Relaxed point defects in Hf2TaC2 (C2/c)

Each is one defect in a periodic cell, named by the atoms that it adds and removes. Nearby atoms may have rearranged, and its site needn't be the most stable one. Unless it was free, the lattice is the bulk crystal's, which may come from another functional.

One interstitial Se atom (C28Hf28SeTa14), relaxed in r2SCAN with the lattice free:
71
Lattice="0.0058 -9.8989 0.0071 -0.6551 4.9423 10.5498 -10.6994 19.7928 15.806" pbc="T T T"
Ta -0.42 -5.568 1.313
Hf -0.395 -2.454 1.302
Hf -0.434 0.736 1.311
Ta -1.295 -4.364 3.949
Hf -1.306 -0.744 3.935
Hf -1.29 2.431 3.966
C -0.375 -5.789 5.274
C -3.155 -0.839 5.258
C -3.073 5.766 5.25
Hf -2.142 -2.457 6.576
Hf -2.141 0.697 6.564
Ta -2.152 4.346 6.573
C -1.224 -4.13 7.908
C -1.144 -0.846 7.901
C -3.984 0.791 7.896
C -3.908 4.135 7.896
Hf -2.772 2.429 9.061
Hf -2.981 -0.777 9.214
Hf -5.812 4.298 9.172
Ta -2.984 5.565 9.205
Hf -5.785 7.387 9.209
Ta -5.796 10.422 9.192
C -1.986 0.792 10.535
Se -4.823 2.461 10.541
C -2.077 4.129 10.531
C -4.784 5.772 10.532
C -4.868 9.049 10.543
Hf -3.834 0.624 11.91
Ta -3.856 4.4 11.883
Hf -6.665 5.7 11.868
Hf -3.868 7.435 11.866
Ta -6.668 9.256 11.87
Hf -6.88 12.392 12.014
C -2.836 -0.882 13.214
C -5.662 4.132 13.186
C -2.93 5.788 13.207
C -8.423 9.052 13.174
C -5.744 10.687 13.179
C -8.508 15.668 13.175
Hf -4.761 2.423 14.527
Ta -4.732 5.544 14.501
Hf -7.504 7.379 14.506
Hf -4.732 9.134 14.501
Ta -7.5 10.475 14.503
Hf -7.511 14.124 14.511
C -6.492 5.761 15.824
C -6.579 9.055 15.825
C -9.271 10.711 15.808
C -9.358 14.012 15.816
Ta -5.57 4.321 17.131
Hf -5.54 7.442 17.105
Ta -8.352 9.286 17.134
Hf -5.576 10.63 17.124
Hf -8.362 12.391 17.109
Hf -8.346 15.565 17.14
C -7.466 10.747 18.418
C -7.378 13.976 18.418
C -10.216 15.652 18.447
C -10.136 18.962 18.434
Ta -9.226 10.49 19.769
Hf -9.218 14.085 19.765
Hf -9.258 17.275 19.773
C -8.315 9.073 21.097
C -8.23 15.635 21.094
C -10.994 20.602 21.066
Hf -10.107 12.385 22.428
Hf -10.096 15.541 22.399
Ta -10.091 19.184 22.398
Hf -10.905 14.116 25.039
Hf -10.895 17.272 25.01
Ta -10.916 20.372 25.033
